Relaxed crystal structures

PrCrGe3 (P63/mmc), relaxed in PBE:
{"group": "P6_3/mmc", "cell": {"a": 6.184, "c": 5.761}, "sites": [["Pr", "2c", "1/3", "2/3", 0.25], ["Cr", "2a", 0, 0, 0], ["Ge", "6h", 0.8079, 0.6158, 0.25]]}

PrScGe (I4/mmm), relaxed in PBE:
{"group": "I4/mmm", "cell": {"a": 4.345, "c": 16.127}, "sites": [["Pr", "4e", 0, 0, 0.3237], ["Sc", "4c", 0, 0.5, 0], ["Ge", "4e", 0, 0, 0.1213]]}

PrRh2Ge2 (I4/mmm), relaxed in PBE:
{"group": "I4/mmm", "cell": {"a": 4.188, "c": 10.605}, "sites": [["Pr", "2a", 0, 0, 0], ["Rh", "4d", 0, 0.5, 0.25], ["Ge", "4e", 0, 0, 0.3747]]}

PrAgGe (P63mc), relaxed in PBE:
{"group": "P6_3mc", "cell": {"a": 4.58, "c": 7.753}, "sites": [["Pr", "2a", 0, 0, 0], ["Ag", "2b", "1/3", "2/3", 0.771], ["Ge", "2b", "1/3", "2/3", 0.2124]]}

PrIrGe (Pnma), relaxed in PBE:
{"group": "Pnma", "cell": {"a": 7.292, "b": 4.505, "c": 7.505}, "sites": [["Pr", "4c", -0.0126, 0.25, 0.6848], ["Ge", "4c", 0.3046, 0.25, 0.3954], ["Ir", "4c", 0.1546, 0.25, 0.0739]]}
